Relaxed structures from a DFT study of interstitial H in Ge (Fd-3m); at the measured lattice

They can include metastable forms, forms that only their symmetry keeps from distorting, and reference structures, such as a clean host or a free molecule. Many lattices were held, and may come from another functional. Learned potentials proposed many of the starting structures, and made any amorphous part.

A supercell with the defect (216 Ge and 1 H atoms, charge +1), relaxed in r2SCAN:
217
Lattice="-16.9712 0.0001 0 -0.0001 16.9732 0 0 0 -16.9735" pbc="T T T"
Ge -16.267 0.707 -16.267
Ge -10.604 0.703 -16.275
Ge -4.939 0.702 -16.277
Ge -13.439 3.539 -16.271
Ge -7.778 3.537 -16.27
Ge -2.123 3.537 -16.265
Ge -16.267 6.366 -16.264
Ge -10.608 6.368 -16.268
Ge -4.949 6.364 -16.267
Ge -13.438 9.195 -16.265
Ge -7.776 9.19 -16.27
Ge -2.122 9.193 -16.266
Ge -16.265 12.021 -16.266
Ge -10.603 12.01 -16.278
Ge -4.947 12.019 -16.269
Ge -7.771 14.843 -16.276
Ge -2.119 14.847 -16.268
Ge -13.437 14.85 -16.268
Ge -12.019 2.121 -14.868
Ge -6.34 2.128 -14.875
Ge -0.708 2.122 -14.855
Ge -14.849 4.952 -14.854
Ge -9.188 4.958 -14.857
Ge -3.534 4.954 -14.854
Ge -12.02 7.782 -14.855
Ge -6.36 7.78 -14.856
Ge -0.707 7.781 -14.853
Ge -14.851 10.609 -14.853
Ge -9.189 10.603 -14.859
Ge -3.533 10.608 -14.855
Ge -12.025 13.414 -14.875
Ge -6.359 13.434 -14.857
Ge -0.705 13.436 -14.855
Ge -14.854 16.264 -14.855
Ge -9.186 16.26 -14.87
Ge -3.529 16.265 -14.858
Ge -13.437 0.717 -13.451
Ge -7.739 0.691 -13.476
Ge -10.616 3.54 -13.453
Ge -10.591 14.81 -13.478
Ge -2.122 0.706 -13.44
Ge -16.267 3.538 -13.441
Ge -4.946 3.537 -13.438
Ge -13.439 6.367 -13.441
Ge -7.778 6.368 -13.438
Ge -2.122 6.365 -13.439
Ge -16.265 9.193 -13.439
Ge -10.607 9.194 -13.44
Ge -4.947 9.19 -13.44
Ge -13.437 12.019 -13.437
Ge -7.771 12.011 -13.445
Ge -2.119 12.019 -13.44
Ge -4.94 14.843 -13.445
Ge -16.267 14.85 -13.437
Ge -9.124 2.157 -12.091
Ge -12.049 16.199 -12.09
Ge -14.863 2.111 -12.025
Ge -3.532 2.124 -12.027
Ge -12.009 4.966 -12.026
Ge -6.359 4.958 -12.028
Ge -0.709 4.952 -12.024
Ge -14.85 7.783 -12.024
Ge -9.188 7.787 -12.028
Ge -3.532 7.78 -12.026
Ge -12.021 10.606 -12.026
Ge -6.357 10.603 -12.027
Ge -0.706 10.608 -12.025
Ge -14.854 13.435 -12.026
Ge -9.185 13.42 -12.031
Ge -3.529 13.433 -12.026
Ge -6.346 16.26 -12.03
Ge -0.712 16.263 -12.027
Ge -10.359 0.465 -10.856
Ge -16.281 0.708 -10.606
Ge -4.941 0.703 -10.612
Ge -7.763 3.54 -10.599
Ge -2.125 3.538 -10.608
Ge -13.503 3.604 -10.638
Ge -16.287 6.387 -10.611
Ge -10.608 6.382 -10.607
Ge -4.948 6.368 -10.608
Ge -13.439 9.196 -10.608
Ge -7.776 9.194 -10.608
Ge -2.125 9.197 -10.61
Ge -16.267 12.02 -10.607
Ge -10.604 12.013 -10.611
Ge -4.938 12.01 -10.612
Ge -13.438 14.837 -10.597
Ge -7.737 14.809 -10.624
Ge -2.123 14.848 -10.608
H -11.314 1.406 -9.891
Ge -6.348 2.121 -9.196
Ge -0.716 2.126 -9.191
Ge -14.89 4.992 -9.178
Ge -9.19 4.965 -9.206
Ge -3.535 4.955 -9.195
Ge -12.024 7.789 -9.191
Ge -6.361 7.782 -9.195
Ge -0.718 7.792 -9.19
Ge -14.853 10.608 -9.194
Ge -9.189 10.606 -9.194
Ge -3.531 10.605 -9.193
Ge -12.02 13.421 -9.195
Ge -6.34 13.414 -9.191
Ge -0.709 13.435 -9.195
Ge -9.125 16.198 -9.167
Ge -14.865 16.263 -9.204
Ge -3.533 16.264 -9.194
Ge -12.272 2.367 -8.943
Ge -7.765 0.717 -7.778
Ge -2.125 0.705 -7.776
Ge -16.282 3.542 -7.772
Ge -4.945 3.539 -7.776
Ge -13.443 6.382 -7.772
Ge -7.774 6.367 -7.777
Ge -2.128 6.369 -7.776
Ge -16.271 9.199 -7.776
Ge -10.607 9.196 -7.776
Ge -4.951 9.195 -7.777
Ge -13.441 12.016 -7.775
Ge -7.779 12.019 -7.778
Ge -2.125 12.022 -7.777
Ge -16.269 14.844 -7.774
Ge -10.618 14.837 -7.777
Ge -4.948 14.85 -7.778
Ge -13.506 0.672 -7.709
Ge -10.578 3.604 -7.712
Ge -9.191 2.111 -6.352
Ge -3.535 2.122 -6.363
Ge -6.361 4.952 -6.365
Ge -0.717 4.96 -6.357
Ge -14.858 7.791 -6.357
Ge -9.191 7.783 -6.365
Ge -3.539 7.783 -6.363
Ge -12.021 10.608 -6.362
Ge -6.363 10.609 -6.364
Ge -0.71 10.612 -6.362
Ge -14.851 13.434 -6.364
Ge -9.19 13.436 -6.361
Ge -3.536 13.438 -6.363
Ge -6.362 16.265 -6.361
Ge -0.711 16.265 -6.364
Ge -14.89 2.139 -6.325
Ge -12.037 4.992 -6.324
Ge -12.012 16.263 -6.35
Ge -16.289 0.701 -4.926
Ge -10.61 0.708 -4.934
Ge -4.949 0.707 -4.948
Ge -13.443 3.542 -4.933
Ge -7.775 3.537 -4.948
Ge -2.128 3.537 -4.945
Ge -16.27 6.369 -4.945
Ge -10.604 6.388 -4.927
Ge -4.952 6.366 -4.948
Ge -13.439 9.199 -4.944
Ge -7.777 9.193 -4.95
Ge -2.124 9.194 -4.948
Ge -16.268 12.022 -4.947
Ge -10.609 12.02 -4.948
Ge -4.95 12.021 -4.95
Ge -13.441 14.844 -4.946
Ge -2.123 14.848 -4.948
Ge -7.779 14.85 -4.948
Ge -12.024 2.126 -3.527
Ge -6.362 2.122 -3.536
Ge -0.719 2.127 -3.525
Ge -14.858 4.96 -3.526
Ge -9.191 4.952 -3.535
Ge -3.538 4.954 -3.534
Ge -12.025 7.792 -3.525
Ge -6.363 7.781 -3.536
Ge -0.71 7.783 -3.533
Ge -14.853 10.612 -3.533
Ge -9.191 10.608 -3.538
Ge -3.536 10.609 -3.536
Ge -12.021 13.435 -3.534
Ge -6.362 13.436 -3.538
Ge -0.708 13.438 -3.535
Ge -14.851 16.265 -3.533
Ge -9.189 16.263 -3.532
Ge -3.535 16.266 -3.537
Ge -13.439 0.705 -2.118
Ge -7.776 0.707 -2.121
Ge -2.126 0.704 -2.117
Ge -16.27 3.538 -2.115
Ge -10.607 3.539 -2.119
Ge -4.951 3.536 -2.121
Ge -13.439 6.37 -2.115
Ge -7.777 6.364 -2.122
Ge -2.124 6.366 -2.119
Ge -16.267 9.195 -2.119
Ge -10.606 9.197 -2.118
Ge -4.95 9.193 -2.121
Ge -13.438 12.022 -2.119
Ge -7.776 12.019 -2.124
Ge -2.122 12.021 -2.121
Ge -16.267 14.848 -2.12
Ge -10.608 14.848 -2.121
Ge -4.948 14.848 -2.124
Ge -14.852 2.123 -0.708
Ge -9.189 2.124 -0.711
Ge -3.531 2.125 -0.712
Ge -12.02 4.955 -0.708
Ge -6.362 4.954 -0.709
Ge -0.709 4.955 -0.705
Ge -14.852 7.784 -0.704
Ge -9.19 7.78 -0.711
Ge -3.535 7.781 -0.708
Ge -12.022 10.605 -0.711
Ge -6.361 10.608 -0.71
Ge -0.708 10.609 -0.707
Ge -14.851 13.438 -0.707
Ge -9.19 13.433 -0.714
Ge -3.533 13.436 -0.71
Ge -12.021 16.264 -0.71
Ge -6.358 16.265 -0.714
Ge -0.706 16.266 -0.708
